Relaxed surfaces of CaGe (Pnma)

Miller indices refer to the conventional cell with roughly a = 8.2 Å, b = 4.0 Å, c = 6.0 Å. A slab's termination, or an adsorbate's site, needn't be the most stable one. Unless it was free, the lattice is the bulk crystal's, which may come from another functional.

A (210) slab (16 Ca and 16 Ge atoms), relaxed in r2SCAN:
32
Lattice="5.8166 0 0 0 11.6363 0 0 0 24.6895" pbc="T T F"
Ca 3.635 0.079 7.645
Ge 5.119 2.824 7.61
Ca 5.09 5.898 7.645
Ge 3.606 8.642 7.61
Ca 2.23 3.575 8.273
Ca 0.679 9.393 8.273
Ge 0.689 0.89 8.42
Ge 2.22 6.708 8.42
Ge 3.562 5.756 10.394
Ge 5.163 11.575 10.394
Ca 5.106 3.012 10.589
Ca 3.619 8.83 10.589
Ca 2.246 0.781 11.192
Ca 0.663 6.599 11.192
Ge 2.182 3.859 11.397
Ge 0.727 9.677 11.397
Ge 3.635 2.932 13.293
Ge 5.09 8.75 13.293
Ca 5.154 0.192 13.498
Ca 3.571 6.011 13.498
Ca 0.711 3.779 14.1
Ca 2.197 9.598 14.1
Ge 2.255 1.035 14.295
Ge 0.654 6.853 14.295
Ge 3.597 0.083 16.27
Ge 5.128 5.901 16.27
Ca 3.587 3.216 16.417
Ca 5.138 9.034 16.417
Ca 0.727 0.894 17.044
Ca 2.181 6.712 17.044
Ge 0.698 3.968 17.08
Ge 2.211 9.786 17.08

A (210) slab with Ca2 beyond the crystal's formula (32 Ca and 30 Ge atoms), relaxed in r2SCAN:
62
Lattice="11.6363 0 0 0 11.6333 0 0 0 24.6895" pbc="T T F"
Ge 2.851 0.633 7.575
Ge 2.812 6.469 7.581
Ca 0.096 7.935 7.63
Ge 8.633 8.004 7.608
Ca 5.744 0.697 7.72
Ca 0.379 2.16 7.657
Ca 5.891 6.51 7.671
Ca 3.664 3.587 8.3
Ca 3.556 9.36 8.259
Ca 9.462 10.808 8.332
Ge 0.834 10.91 8.336
Ge 6.808 3.454 8.438
Ge 0.862 5.066 8.416
Ca 9.356 5.192 8.376
Ge 6.684 9.44 8.351
Ge 11.516 0.701 10.318
Ge 11.584 6.435 10.409
Ge 5.774 8.107 10.383
Ge 5.756 2.203 10.454
Ca 2.992 0.695 10.562
Ca 8.789 2.229 10.589
Ca 3.011 6.519 10.569
Ca 8.819 8.011 10.597
Ca 0.789 3.566 11.211
Ca 6.596 5.127 11.172
Ca 0.758 9.399 11.151
Ca 6.582 10.966 11.232
Ge 3.88 3.627 11.409
Ge 9.674 5.08 11.412
Ge 3.845 9.454 11.396
Ge 9.645 10.937 11.365
Ge 8.783 0.696 13.325
Ge 2.946 2.18 13.293
Ge 8.754 6.554 13.278
Ge 2.911 8.006 13.28
Ca 0.209 0.667 13.458
Ca 6.033 2.234 13.538
Ca 0.195 6.506 13.517
Ca 6.002 8.068 13.478
Ca 9.608 3.622 14.092
Ca 3.78 5.114 14.121
Ca 9.638 9.404 14.1
Ca 3.799 10.938 14.127
Ge 1.035 9.43 14.235
Ge 1.017 3.526 14.306
Ge 6.843 5.199 14.281
Ge 6.911 10.932 14.371
Ge 0.108 2.193 16.339
Ca 9.072 6.441 16.314
Ge 5.929 6.568 16.273
Ge 11.619 8.179 16.251
Ge 5.958 0.723 16.353
Ca 8.965 0.825 16.358
Ca 3.235 2.273 16.43
Ca 3.127 8.046 16.389
Ca 0.9 5.123 17.018
Ca 6.412 9.474 17.033
Ca 1.047 10.936 16.969
Ge 9.795 3.629 17.081
Ca 6.695 3.698 17.06
Ge 3.979 5.164 17.109
Ge 3.941 11 17.114

A (210) slab with Ca2 beyond the crystal's formula (32 Ca and 30 Ge atoms), relaxed in r2SCAN:
62
Lattice="5.8166 0 0 0 23.2726 0 0 0 24.6895" pbc="T T F"
Ca 3.703 0.39 7.625
Ge 5.186 2.904 7.561
Ca 5.11 5.941 7.643
Ge 3.612 8.667 7.613
Ca 3.642 11.716 7.645
Ge 5.137 14.409 7.609
Ca 5.124 17.351 7.738
Ge 0.762 0.865 8.317
Ca 2.252 3.651 8.261
Ca 0.688 9.402 8.277
Ca 2.243 15.211 8.306
Ge 2.235 6.723 8.397
Ge 2.307 18.398 8.398
Ca 0.791 21.071 8.42
Ge 0.706 12.504 8.453
Ge 5.147 23.164 10.309
Ge 3.564 5.776 10.4
Ge 5.169 11.566 10.404
Ge 3.582 17.38 10.433
Ca 5.123 3.021 10.546
Ca 3.618 8.828 10.594
Ca 5.104 14.631 10.6
Ca 3.611 20.41 10.584
Ca 2.245 0.773 11.157
Ca 0.67 6.605 11.182
Ca 2.252 12.407 11.209
Ca 0.68 18.211 11.214
Ge 2.183 3.862 11.381
Ge 0.726 9.673 11.399
Ge 2.179 15.497 11.425
Ge 0.716 21.28 11.376
Ge 3.638 2.93 13.264
Ge 5.09 8.754 13.291
Ge 3.634 14.566 13.309
Ge 5.101 20.42 13.314
Ca 5.137 0.217 13.475
Ca 3.565 6.021 13.48
Ca 5.146 11.822 13.508
Ca 3.572 17.654 13.533
Ca 0.713 3.796 14.09
Ca 2.199 9.599 14.095
Ca 0.694 15.407 14.143
Ca 2.205 21.29 14.105
Ge 2.234 1.048 14.256
Ge 0.648 6.861 14.285
Ge 2.253 12.652 14.29
Ge 0.669 18.537 14.381
Ge 5.11 5.923 16.236
Ge 3.509 0.03 16.292
Ge 3.582 11.705 16.292
Ca 5.026 20.629 16.27
Ca 3.574 3.217 16.383
Ca 5.129 9.026 16.412
Ca 3.565 14.776 16.428
Ge 5.054 17.563 16.373
Ca 0.693 1.076 16.952
Ca 2.175 6.712 17.045
Ca 0.706 12.487 17.047
Ge 0.679 4.019 17.081
Ge 2.205 9.76 17.076
Ge 0.631 15.523 17.128
Ca 2.114 18.037 17.065

A (210) slab with Ge4 beyond the crystal's formula (14 Ca and 18 Ge atoms), relaxed in r2SCAN:
32
Lattice="5.8166 0 0 0 11.6363 0 0 0 24.6895" pbc="T T F"
Ge 5.006 2.905 7.487
Ca 3.546 0.273 7.589
Ge 3.408 9.078 7.688
Ca 2.165 3.867 8.25
Ge 3.185 6.697 8.155
Ca 0.5 9.329 8.176
Ge 0.646 1.051 8.458
Ge 5.254 5.243 8.516
Ge 5.147 11.548 10.339
Ca 5.107 3.006 10.617
Ge 3.636 5.783 10.611
Ca 3.609 8.861 10.641
Ca 2.227 0.772 11.108
Ca 0.691 6.524 11.114
Ge 0.708 9.611 11.322
Ge 2.171 3.859 11.406
Ge 3.645 2.932 13.283
Ge 5.109 8.817 13.367
Ca 5.126 0.268 13.576
Ca 3.59 6.02 13.582
Ca 2.207 9.566 14.049
Ge 2.181 1.009 14.078
Ca 0.71 3.785 14.072
Ge 0.669 6.88 14.35
Ge 0.563 1.548 16.173
Ge 5.171 5.74 16.232
Ca 3.652 2.924 16.44
Ge 2.632 0.094 16.535
Ca 5.317 9.098 16.514
Ge 2.409 9.349 17.002
Ca 2.27 6.519 17.101
Ge 0.811 3.886 17.203

A (210) slab with Ca2 beyond the crystal's formula (16 Ca and 14 Ge atoms), relaxed in r2SCAN:
30
Lattice="5.8166 0 0 0 11.6363 0 0 0 24.6895" pbc="T T F"
Ca 3.71 0.371 7.634
Ge 5.214 2.859 7.559
Ca 5.152 5.776 7.744
Ge 0.779 0.843 8.335
Ca 2.271 3.652 8.295
Ge 2.336 6.801 8.398
Ca 0.794 9.437 8.422
Ge 5.151 11.523 10.317
Ge 3.59 5.763 10.443
Ca 5.123 3.003 10.561
Ca 3.612 8.783 10.59
Ca 2.247 0.765 11.167
Ca 0.688 6.58 11.211
Ge 2.183 3.864 11.406
Ge 0.714 9.643 11.376
Ge 3.633 2.928 13.284
Ge 5.103 8.785 13.313
Ca 5.129 0.211 13.479
Ca 3.569 6.026 13.522
Ca 0.694 3.788 14.129
Ca 2.204 9.644 14.1
Ge 2.226 1.028 14.247
Ge 0.666 6.904 14.372
Ca 5.023 8.99 16.267
Ge 3.481 11.626 16.292
Ca 3.546 3.139 16.394
Ge 5.037 5.948 16.354
Ca 0.665 1.015 16.945
Ge 0.603 3.933 17.13
Ca 2.107 6.42 17.055
